Relaxed crystal structures

Fe2O3 (Pmma), relaxed in r2SCAN+U:
{"group": "Pmma", "cell": {"a": 5.927, "b": 8.922, "c": 8.425}, "sites": [["Fe", "2f", 0.25, 0.5, 0.1275], ["Fe", "4k", 0.25, 0.1709, 0.3648], ["Fe", "4k", 0.25, 0.3212, 0.7511], ["Fe", "4g", 0, 0.1606, 0], ["Fe", "2d", 0, 0.5, 0.5], ["O", "2e", 0.25, 0, 1.0059], ["O", "2e", 0.25, 0, 0.473], ["O", "4k", 0.25, 0.3292, 0.9915], ["O", "4k", 0.25, 0.3449, 0.5079], ["O", "8l", 1.0007, 0.1881, 0.23], ["O", "4j", 0.9878, 0.5, 0.2597]]}

Fe11O16 (Imma), relaxed in r2SCAN+U:
{"group": "Imma", "cell": {"a": 5.943, "b": 23.734, "c": 8.447}, "sites": [["Fe", "4a", 0, 0, 0], ["Fe", "8h", 0, 0.1854, 0.6158], ["Fe", "8h", 0, 0.13, -0.001], ["Fe", "8g", 0.25, 0.1899, 0.25], ["Fe", "8g", 0.25, 0.0607, 0.75], ["Fe", "8h", 0, 0.065, 0.3803], ["O", "4e", 0, 0.25, 0.2553], ["O", "4e", 0, 0.25, 0.7227], ["O", "8h", 0, 0.1273, 0.2393], ["O", "8h", 0, 0.1196, 0.7588], ["O", "16j", 0.248, 0.1794, 0.4804], ["O", "16j", 0.2587, 0.0627, 0.5109], ["O", "8h", 0, 0.9979, 0.255]]}

Fe23O33 (C2/m), relaxed in r2SCAN+U:
{"group": "C2/m", "cell": {"a": 10.331, "b": 5.965, "c": 21.725, "beta": 89.71}, "sites": [["Fe", "2a", 0, 0, 0], ["Fe", "4i", 0.3381, 0, 0.0288], ["Fe", "4i", 0.8355, 0, 0.1119], ["Fe", "8j", 0.5855, 0.2517, 0.1121], ["Fe", "4i", 0.3339, 0, 0.197], ["Fe", "4i", 0.6709, 0, 0.2265], ["Fe", "4i", 0.0042, 0, 0.2536], ["Fe", "4i", 0.4996, 0, 0.3413], ["Fe", "8j", 0.2534, 0.2458, 0.3415], ["Fe", "4i", 0.001, 0, 0.4186], ["O", "4i", 0.6619, 0, 0.0588], ["O", "4i", 0.165, 0, 0.0597], ["O", "8j", 0.9257, 0.2463, 0.0587], ["O", "4i", 0.0092, 0, 0.1644], ["O", "4i", 0.5109, 0, 0.1655], ["O", "8j", 0.7449, 0.2424, 0.1663], ["O", "4i", 0.3354, 0, 0.2826], ["O", "4i", 0.8275, 0, 0.2758], ["O", "8j", 0.5904, 0.2349, 0.2766], ["O", "4i", 0.6686, 0, 0.3783], ["O", "4i", 0.1668, 0, 0.3807], ["O", "8j", 0.919, 0.248, 0.3806], ["O", "2c", 0, 0, 0.5]]}
